Relaxed structures from a DFT study of H2O adsorbed on Si-terminated TaSi2(10-12)

They can include metastable forms and reference structures, such as a clean host or a free molecule. Learned potentials proposed many of the starting structures, and made any amorphous part.

A slab (H2OSi60Ta27), relaxed in rev-vdW-DF2 with the first 45 atoms held:
90
Lattice="14.3049 0 0 -4.6427 10.6756 0 0 0 22.5" pbc="T T F"
Si 10.787 1.638 6
Si 6.519 2.264 6.038
Si -0.298 5.197 6
Si 9.74 5.822 6.038
Si 2.923 8.755 6
Si -1.344 9.381 6.038
Si 13.721 0.529 6.488
Si 2.636 4.087 6.488
Si 5.857 7.646 6.488
Ta 8.317 0.564 6.88
Si 4.068 1.101 6.86
Ta 11.538 4.123 6.88
Si 7.289 4.66 6.86
Ta 0.454 7.681 6.88
Si 10.509 8.218 6.86
Ta 0.257 3.004 7.31
Ta 3.478 6.563 7.31
Ta 6.698 10.121 7.31
Ta 1.67 0.107 7.74
Ta 4.891 3.665 7.74
Ta 8.112 7.224 7.74
Si 9.069 3.049 7.759
Si -2.015 6.607 7.759
Si 1.205 10.166 7.759
Si 12.182 1.921 8.132
Si 1.098 5.48 8.132
Si 4.319 9.038 8.132
Si 6.761 2.045 8.581
Si 2.493 2.671 8.62
Si 9.981 5.604 8.581
Si 5.714 6.229 8.62
Si -1.103 9.162 8.581
Si 8.935 9.788 8.62
Si 9.695 0.936 9.069
Si -1.389 4.494 9.069
Si 1.831 8.053 9.069
Si 0.042 1.508 9.442
Si 3.263 5.067 9.442
Si 6.483 8.625 9.442
Ta 4.291 0.971 9.461
Ta 7.512 4.53 9.461
Ta 10.733 8.088 9.461
Ta 10.536 3.411 9.891
Ta -0.548 6.97 9.891
Ta 2.672 10.528 9.891
Ta 11.952 0.511 10.307
Si 5.042 3.434 10.309
Ta 0.864 4.07 10.299
Si 8.29 7.005 10.338
Ta 4.079 7.632 10.296
Si -2.821 10.554 10.311
Si 8.18 2.327 10.695
Si 11.387 5.889 10.705
Si 0.315 9.441 10.691
Si 12.772 3.087 11.176
Si 5.903 5.992 11.19
Si 1.695 6.639 11.167
Si 4.912 10.207 11.177
Si 2.701 2.457 11.256
Si 9.139 9.56 11.286
Si 5.656 1.353 11.708
Si -2.223 8.456 11.725
Si 8.856 4.932 11.751
Ta 0.288 1.419 12.015
Ta 3.504 4.963 12.019
Ta 6.704 8.512 12.023
Si 10.397 1.923 12.204
Si -0.673 5.472 12.197
Si 2.54 9.039 12.2
Ta 3.338 0.229 12.376
Ta 6.539 3.774 12.38
Ta 9.751 7.351 12.492
Ta 7.912 0.911 12.838
Ta 11.136 4.464 12.837
Ta 0.056 8.027 12.832
Si 1.127 3.818 12.943
Si 4.35 7.363 12.933
Si 12.191 0.244 12.952
Si 4.164 2.663 13.231
Si 7.193 6.206 13.208
Si -3.629 9.862 13.213
Si 12.736 2.604 13.574
Si 8.873 3.297 13.623
Si 1.684 6.2 13.565
Si -2.166 6.839 13.616
Si 4.853 9.723 13.578
Si 1.009 10.426 13.616
O 9.213 7.501 14.84
H 8.389 8.032 14.905
H 9.924 8.031 15.261

A slab (H2OSi60Ta27), relaxed in rev-vdW-DF2 with the first 45 atoms held:
90
Lattice="14.3049 0 0 -4.6427 10.6756 0 0 0 22.5" pbc="T T F"
Si 10.787 1.638 6
Si 6.519 2.264 6.038
Si -0.298 5.197 6
Si 9.74 5.822 6.038
Si 2.923 8.755 6
Si -1.344 9.381 6.038
Si 13.721 0.529 6.488
Si 2.636 4.087 6.488
Si 5.857 7.646 6.488
Ta 8.317 0.564 6.88
Si 4.068 1.101 6.86
Ta 11.538 4.123 6.88
Si 7.289 4.66 6.86
Ta 0.454 7.681 6.88
Si 10.509 8.218 6.86
Ta 0.257 3.004 7.31
Ta 3.478 6.563 7.31
Ta 6.698 10.121 7.31
Ta 1.67 0.107 7.74
Ta 4.891 3.665 7.74
Ta 8.112 7.224 7.74
Si 9.069 3.049 7.759
Si -2.015 6.607 7.759
Si 1.205 10.166 7.759
Si 12.182 1.921 8.132
Si 1.098 5.48 8.132
Si 4.319 9.038 8.132
Si 6.761 2.045 8.581
Si 2.493 2.671 8.62
Si 9.981 5.604 8.581
Si 5.714 6.229 8.62
Si -1.103 9.162 8.581
Si 8.935 9.788 8.62
Si 9.695 0.936 9.069
Si -1.389 4.494 9.069
Si 1.831 8.053 9.069
Si 0.042 1.508 9.442
Si 3.263 5.067 9.442
Si 6.483 8.625 9.442
Ta 4.291 0.971 9.461
Ta 7.512 4.53 9.461
Ta 10.733 8.088 9.461
Ta 10.536 3.411 9.891
Ta -0.548 6.97 9.891
Ta 2.672 10.528 9.891
Ta 11.948 0.518 10.301
Si 5.044 3.443 10.306
Ta 0.861 4.077 10.307
Si 8.269 6.999 10.312
Ta 4.087 7.631 10.302
Si -2.819 10.57 10.307
Si 8.179 2.325 10.692
Si 11.4 5.878 10.73
Si 0.318 9.445 10.691
Si 12.767 3.1 11.197
Si 1.693 6.64 11.171
Si 9.148 9.581 11.248
Si 4.918 10.199 11.171
Si 2.704 2.467 11.257
Si 5.926 6.024 11.26
Si 5.648 1.364 11.712
Si 8.895 4.916 11.722
Si -2.2 8.499 11.676
Ta 0.292 1.414 12.015
Ta 3.514 4.973 12.021
Ta 6.736 8.53 12.022
Si 10.416 1.928 12.211
Si -0.688 5.492 12.24
Si 2.543 9.041 12.204
Ta 3.325 0.241 12.381
Ta 6.543 3.792 12.37
Ta 9.767 7.366 12.391
Ta 7.911 0.905 12.832
Ta 0.059 8.044 12.836
Si 12.223 0.238 12.942
Si 1.132 3.827 12.946
Ta 11.147 4.477 12.936
Si 4.353 7.378 12.944
Si 4.153 2.672 13.239
Si 7.399 6.227 13.235
Si -3.707 9.797 13.228
Si 12.779 2.58 13.584
Si 8.815 3.27 13.586
Si 1.685 6.212 13.573
Si -2.219 6.989 13.588
Si 4.89 9.75 13.571
Si 1.002 10.431 13.616
O 11.138 4.809 15.332
H 10.396 5.417 15.53
H 10.897 3.95 15.735

A slab (H2OSi60Ta27), relaxed in rev-vdW-DF2 with the first 45 atoms held:
90
Lattice="14.3049 0 0 -4.6427 10.6756 0 0 0 22.5" pbc="T T F"
Si 10.787 1.638 6
Si 6.519 2.264 6.038
Si -0.298 5.197 6
Si 9.74 5.822 6.038
Si 2.923 8.755 6
Si -1.344 9.381 6.038
Si 13.721 0.529 6.488
Si 2.636 4.087 6.488
Si 5.857 7.646 6.488
Ta 8.317 0.564 6.88
Si 4.068 1.101 6.86
Ta 11.538 4.123 6.88
Si 7.289 4.66 6.86
Ta 0.454 7.681 6.88
Si 10.509 8.218 6.86
Ta 0.257 3.004 7.31
Ta 3.478 6.563 7.31
Ta 6.698 10.121 7.31
Ta 1.67 0.107 7.74
Ta 4.891 3.665 7.74
Ta 8.112 7.224 7.74
Si 9.069 3.049 7.759
Si -2.015 6.607 7.759
Si 1.205 10.166 7.759
Si 12.182 1.921 8.132
Si 1.098 5.48 8.132
Si 4.319 9.038 8.132
Si 6.761 2.045 8.581
Si 2.493 2.671 8.62
Si 9.981 5.604 8.581
Si 5.714 6.229 8.62
Si -1.103 9.162 8.581
Si 8.935 9.788 8.62
Si 9.695 0.936 9.069
Si -1.389 4.494 9.069
Si 1.831 8.053 9.069
Si 0.042 1.508 9.442
Si 3.263 5.067 9.442
Si 6.483 8.625 9.442
Ta 4.291 0.971 9.461
Ta 7.512 4.53 9.461
Ta 10.733 8.088 9.461
Ta 10.536 3.411 9.891
Ta -0.548 6.97 9.891
Ta 2.672 10.528 9.891
Ta 11.949 0.511 10.3
Si 5.07 3.447 10.337
Ta 0.858 4.075 10.296
Si 8.263 6.992 10.313
Ta 4.088 7.628 10.306
Si -2.822 10.55 10.309
Si 8.164 2.335 10.71
Si 11.398 5.883 10.692
Si 0.317 9.443 10.696
Si 2.68 2.433 11.188
Si 12.78 3.081 11.167
Si 1.69 6.647 11.177
Si 4.91 10.199 11.172
Si 5.918 5.997 11.27
Si 9.143 9.571 11.256
Si 8.856 4.9 11.735
Si -2.213 8.468 11.71
Si 5.634 1.373 11.754
Ta 0.284 1.404 12.019
Ta 3.485 4.957 12.024
Ta 6.729 8.53 12.016
Si 10.416 1.909 12.185
Si -0.681 5.481 12.203
Si 2.533 9.04 12.207
Ta 3.316 0.216 12.381
Ta 9.771 7.342 12.385
Ta 6.531 3.791 12.491
Ta 7.919 0.901 12.835
Ta 11.141 4.468 12.831
Ta 0.048 8.03 12.84
Si 12.214 0.258 12.943
Si 1.13 3.807 12.933
Si 4.332 7.36 12.95
Si 3.965 2.659 13.202
Si 7.409 6.282 13.22
Si -3.702 9.78 13.235
Si 12.768 2.638 13.566
Si 8.938 3.262 13.611
Si 1.639 6.173 13.579
Si -2.214 6.869 13.617
Si 4.877 9.72 13.571
Si 1.009 10.419 13.626
O 6.178 3.699 14.911
H 5.239 3.906 15.111
H 6.316 2.77 15.194

A slab (H2OSi60Ta27), relaxed in rev-vdW-DF2 with the first 45 atoms held:
90
Lattice="14.3049 0 0 -4.6427 10.6756 0 0 0 22.5" pbc="T T F"
Si 10.787 1.638 6
Si 6.519 2.264 6.038
Si -0.298 5.197 6
Si 9.74 5.822 6.038
Si 2.923 8.755 6
Si -1.344 9.381 6.038
Si 13.721 0.529 6.488
Si 2.636 4.087 6.488
Si 5.857 7.646 6.488
Ta 8.317 0.564 6.88
Si 4.068 1.101 6.86
Ta 11.538 4.123 6.88
Si 7.289 4.66 6.86
Ta 0.454 7.681 6.88
Si 10.509 8.218 6.86
Ta 0.257 3.004 7.31
Ta 3.478 6.563 7.31
Ta 6.698 10.121 7.31
Ta 1.67 0.107 7.74
Ta 4.891 3.665 7.74
Ta 8.112 7.224 7.74
Si 9.069 3.049 7.759
Si -2.015 6.607 7.759
Si 1.205 10.166 7.759
Si 12.182 1.921 8.132
Si 1.098 5.48 8.132
Si 4.319 9.038 8.132
Si 6.761 2.045 8.581
Si 2.493 2.671 8.62
Si 9.981 5.604 8.581
Si 5.714 6.229 8.62
Si -1.103 9.162 8.581
Si 8.935 9.788 8.62
Si 9.695 0.936 9.069
Si -1.389 4.494 9.069
Si 1.831 8.053 9.069
Si 0.042 1.508 9.442
Si 3.263 5.067 9.442
Si 6.483 8.625 9.442
Ta 4.291 0.971 9.461
Ta 7.512 4.53 9.461
Ta 10.733 8.088 9.461
Ta 10.536 3.411 9.891
Ta -0.548 6.97 9.891
Ta 2.672 10.528 9.891
Ta 11.95 0.514 10.302
Si 5.044 3.454 10.307
Ta 0.864 4.076 10.301
Si 8.265 7.002 10.306
Ta 4.081 7.635 10.307
Si -2.815 10.558 10.312
Si 8.181 2.329 10.691
Si 11.399 5.883 10.692
Si 0.316 9.436 10.731
Si 2.706 2.465 11.248
Si 12.781 3.082 11.171
Si 1.683 6.658 11.197
Si 4.914 10.199 11.171
Si 5.925 6.025 11.257
Si 9.147 9.583 11.259
Si 5.663 1.383 11.676
Si 8.869 4.922 11.712
Si -2.19 8.475 11.723
Ta 0.294 1.413 12.022
Ta 3.513 4.973 12.015
Ta 6.734 8.532 12.021
Si 10.407 1.923 12.204
Si -0.668 5.486 12.211
Si 2.533 9.05 12.239
Ta 3.325 0.25 12.39
Ta 6.546 3.799 12.381
Ta 9.763 7.351 12.37
Ta 7.922 0.927 12.835
Ta 11.132 4.463 12.832
Si 12.217 0.261 12.944
Si 1.138 3.798 12.943
Si 4.353 7.386 12.946
Ta 0.062 8.036 12.938
Si 4.157 2.68 13.228
Si 7.374 6.23 13.239
Si -3.686 9.786 13.235
Si 12.754 2.633 13.571
Si 8.865 3.314 13.616
Si 1.695 6.142 13.585
Si -2.27 6.825 13.585
Si 4.906 9.771 13.573
Si 1.003 10.547 13.586
O 0.026 8.375 15.33
H -0.651 9.061 15.506
H -0.322 7.549 15.724

A slab (H2OSi60Ta27), relaxed in rev-vdW-DF2 with the first 45 atoms held:
90
Lattice="14.3049 0 0 -4.6427 10.6756 0 0 0 22.5" pbc="T T F"
Si 10.787 1.638 6
Si 6.519 2.264 6.038
Si -0.298 5.197 6
Si 9.74 5.822 6.038
Si 2.923 8.755 6
Si -1.344 9.381 6.038
Si 13.721 0.529 6.488
Si 2.636 4.087 6.488
Si 5.857 7.646 6.488
Ta 8.317 0.564 6.88
Si 4.068 1.101 6.86
Ta 11.538 4.123 6.88
Si 7.289 4.66 6.86
Ta 0.454 7.681 6.88
Si 10.509 8.218 6.86
Ta 0.257 3.004 7.31
Ta 3.478 6.563 7.31
Ta 6.698 10.121 7.31
Ta 1.67 0.107 7.74
Ta 4.891 3.665 7.74
Ta 8.112 7.224 7.74
Si 9.069 3.049 7.759
Si -2.015 6.607 7.759
Si 1.205 10.166 7.759
Si 12.182 1.921 8.132
Si 1.098 5.48 8.132
Si 4.319 9.038 8.132
Si 6.761 2.045 8.581
Si 2.493 2.671 8.62
Si 9.981 5.604 8.581
Si 5.714 6.229 8.62
Si -1.103 9.162 8.581
Si 8.935 9.788 8.62
Si 9.695 0.936 9.069
Si -1.389 4.494 9.069
Si 1.831 8.053 9.069
Si 0.042 1.508 9.442
Si 3.263 5.067 9.442
Si 6.483 8.625 9.442
Ta 4.291 0.971 9.461
Ta 7.512 4.53 9.461
Ta 10.733 8.088 9.461
Ta 10.536 3.411 9.891
Ta -0.548 6.97 9.891
Ta 2.672 10.528 9.891
Ta 11.948 0.515 10.3
Si 5.055 3.445 10.321
Ta 0.865 4.077 10.304
Si 8.27 7.002 10.312
Ta 4.086 7.631 10.298
Si -2.823 10.556 10.306
Si 8.184 2.324 10.696
Si 11.397 5.884 10.696
Si 0.317 9.434 10.689
Si 12.778 3.086 11.175
Si 1.689 6.644 11.165
Si 4.913 10.202 11.176
Si 2.671 2.46 11.272
Si 5.928 6.017 11.26
Si 9.141 9.579 11.27
Si 5.688 1.329 11.671
Si 8.871 4.921 11.713
Si -2.216 8.47 11.709
Ta 0.289 1.41 12.029
Ta 3.506 4.986 12.012
Ta 6.726 8.524 12.025
Si 10.404 1.928 12.208
Si -0.691 5.493 12.22
Si 2.534 9.053 12.222
Ta 3.334 0.221 12.356
Ta 6.554 3.784 12.393
Ta 9.764 7.348 12.389
Ta 7.915 0.92 12.846
Ta 11.133 4.475 12.84
Ta 0.046 8.041 12.838
Si 12.206 0.258 12.941
Si 1.105 3.862 12.932
Si 4.341 7.392 12.936
Si 4.206 2.702 13.188
Si 7.374 6.224 13.245
Si -3.679 9.786 13.237
Si 12.742 2.628 13.576
Si 8.874 3.32 13.622
Si 1.728 6.264 13.572
Si -2.221 6.88 13.628
Si 4.902 9.766 13.578
Si 0.975 10.464 13.623
H 2.471 2.806 15.148
O 3.436 2.656 15.268
H 3.522 1.708 15.508
